Relaxed surfaces of IrNiSn3 (Pnma)

Miller indices refer to the conventional cell with roughly a = 12.6 Å, b = 4.2 Å, c = 7.4 Å. A slab's termination, or an adsorbate's site, needn't be the most stable one. Unless it was free, the lattice is the bulk crystal's, which may come from another functional.

A (100) slab (4 Ir, 4 Ni and 12 Sn atoms), relaxed in RPBE:
20
Lattice="4.3056 0 0 0 7.4098 0 0 0 25.5688" pbc="T T F"
Sn 3.229 4.311 7.231
Sn 1.076 0.569 7.307
Ir 1.076 3.08 8.225
Ni 3.229 6.766 8.192
Sn 3.229 1.844 9.536
Sn 1.076 5.563 9.515
Ir 3.229 6.791 10.848
Ni 1.076 3.084 10.855
Sn 3.229 4.254 11.84
Sn 1.076 0.66 11.88
Sn 1.076 3.156 13.729
Sn 3.229 6.75 13.689
Ir 1.076 0.619 14.721
Ni 3.229 4.326 14.714
Sn 1.076 5.565 16.033
Sn 3.229 1.846 16.054
Ir 3.229 4.33 17.344
Ni 1.076 0.643 17.377
Sn 1.076 3.099 18.338
Sn 3.229 6.841 18.262

A (100) slab with H added as an adsorbate (1 H, 8 Ir, 8 Ni and 24 Sn atoms), relaxed in RPBE with the first 28 atoms held:
41
Lattice="4.3056 7.4098 0 -4.3056 7.4098 0 0 0 25.5688" pbc="T T F"
Sn -1.076 4.311 5.981
Sn -1.076 11.721 5.981
Sn -3.229 7.979 6.057
Sn 1.076 7.979 6.057
Ni -1.076 6.766 6.942
Ni 3.229 6.766 6.942
Ir 1.076 3.08 6.975
Ir 1.076 10.49 6.975
Sn -3.229 5.563 8.265
Sn 1.076 5.563 8.265
Sn -1.076 9.254 8.286
Sn 3.229 9.254 8.286
Ni 1.076 3.084 9.605
Ir -1.076 6.791 9.598
Ir 3.229 6.791 9.598
Ni 1.076 10.494 9.605
Sn -1.076 4.254 10.59
Sn -3.229 8.07 10.63
Sn 1.076 8.07 10.63
Sn -1.076 11.664 10.59
Sn -1.076 6.75 12.439
Sn 3.229 6.75 12.439
Sn 1.076 3.156 12.479
Sn 1.076 10.565 12.479
Ni -1.076 4.326 13.464
Ir -3.229 8.029 13.471
Ir 1.076 8.029 13.471
Ni -1.076 11.736 13.464
Sn -1.077 9.281 14.739
Sn -1.077 1.884 14.802
Sn -3.202 5.556 14.783
Sn 1.047 5.555 14.782
Ni -3.251 8.046 16.106
Ni 1.097 8.047 16.105
Ir -1.078 11.758 16.071
Ir -1.077 4.353 16.227
Sn 3.229 6.841 17.014
Sn -1.077 6.964 16.98
Sn 1.144 3.037 17.067
Sn 1.006 10.446 17.067
H -1.081 4.49 17.853

A (100) slab with H added as an adsorbate (1 H, 8 Ir, 8 Ni and 24 Sn atoms), relaxed in RPBE with the first 28 atoms held:
41
Lattice="4.3056 7.4098 0 -4.3056 7.4098 0 0 0 25.5688" pbc="T T F"
Sn -1.076 4.311 5.981
Sn -1.076 11.721 5.981
Sn -3.229 7.979 6.057
Sn 1.076 7.979 6.057
Ni -1.076 6.766 6.942
Ni 3.229 6.766 6.942
Ir 1.076 3.08 6.975
Ir 1.076 10.49 6.975
Sn -3.229 5.563 8.265
Sn 1.076 5.563 8.265
Sn -1.076 9.254 8.286
Sn 3.229 9.254 8.286
Ni 1.076 3.084 9.605
Ir -1.076 6.791 9.598
Ir 3.229 6.791 9.598
Ni 1.076 10.494 9.605
Sn -1.076 4.254 10.59
Sn -3.229 8.07 10.63
Sn 1.076 8.07 10.63
Sn -1.076 11.664 10.59
Sn -1.076 6.75 12.439
Sn 3.229 6.75 12.439
Sn 1.076 3.156 12.479
Sn 1.076 10.565 12.479
Ni -1.076 4.326 13.464
Ir -3.229 8.029 13.471
Ir 1.076 8.029 13.471
Ni -1.076 11.736 13.464
Sn 1.076 5.548 14.715
Sn -1.064 1.847 14.813
Sn -3.23 5.576 14.768
Sn -1.09 9.257 14.812
Ir -1.087 4.345 16.075
Ni 1.073 8.118 16.121
Ir -1.068 11.756 16.076
Ni -3.231 8.033 16.178
Sn -0.987 6.832 16.979
Sn 3.138 6.835 16.978
Sn 1.075 3.182 17.076
Sn 1.075 10.554 17.113
H -3.203 7.601 17.641
